Relaxed point defects in MgAl4B2O10 (P21/c)

Each is one defect in a periodic cell, named by the atoms that it adds and removes. Nearby atoms may have rearranged, and its site needn't be the most stable one. Unless it was free, the lattice is the bulk crystal's, which may come from another functional.

One interstitial H atom (Al16B8HMg4O40, net moment 1 μB), relaxed in r2SCAN with the lattice free:
69
Lattice="7.2127 4.3403 0.0047 -7.2226 4.3567 -0.0158 18.6076 -0.0328 9.0399" pbc="T T T"
Mg -3.589 2.174 -0.007
O 5.125 5.22 0.016
O -2.071 5.188 0.052
O 0.632 5.573 0.55
O 0.646 1.235 0.562
Al -0.856 2.19 0.976
Al -0.849 6.543 0.985
B -2.544 4.646 1.339
B 4.673 4.647 1.319
O 4.724 3.208 1.363
O 4.708 7.55 1.394
Al 1.635 4.425 1.51
Al 8.856 4.425 1.525
O 3.348 5.259 1.634
O 3.354 0.917 1.651
O 0.147 3.226 2.186
O 7.375 3.217 2.198
O 5.577 1.044 2.342
O 5.576 5.383 2.31
O 2.373 3.09 2.863
O 9.595 3.083 2.887
Al 4.083 2.242 2.988
Al 4.083 6.595 2.986
O 1.004 5.395 3.122
O 8.218 5.387 3.137
B 8.269 2.475 3.192
B 8.259 6.822 3.183
Al 6.581 4.357 3.535
Al 13.801 4.35 3.551
O 5.081 3.395 3.941
O 12.308 3.379 3.967
O 10.844 1.256 4.541
O 7.793 3.055 4.481
Mg 2.103 4.331 4.486
Mg 9.31 4.332 4.516
O 10.826 5.608 4.537
O 7.795 7.4 4.48
O 6.322 5.273 5.07
O 13.534 5.273 5.076
Al 4.82 4.311 5.476
Al 12.049 4.301 5.494
B 10.356 1.831 5.829
B 10.362 6.185 5.832
O 10.406 3.27 5.89
O 10.4 7.621 5.882
Al 14.55 2.065 6.039
Al 14.537 6.421 6.023
O 9.038 5.58 6.143
O 16.236 5.552 6.097
O 13.066 3.273 6.71
O 13.003 7.62 6.706
O 11.259 5.439 6.829
O 18.46 5.442 6.85
O 15.212 7.801 7.307
O 15.291 3.391 7.389
Al 9.778 4.235 7.498
Al 17.001 4.211 7.513
O 13.924 5.447 7.646
O 13.894 1.11 7.658
B 13.969 4.01 7.703
B 21.136 4.011 7.694
H 16.727 6.639 7.839
Al 19.493 2.111 8.062
Al 19.517 6.464 8.059
O 17.994 3.067 8.479
O 18.105 7.52 8.531
O 13.523 3.436 9.008
O 20.717 3.421 9.006
Mg 15.017 6.488 9.01
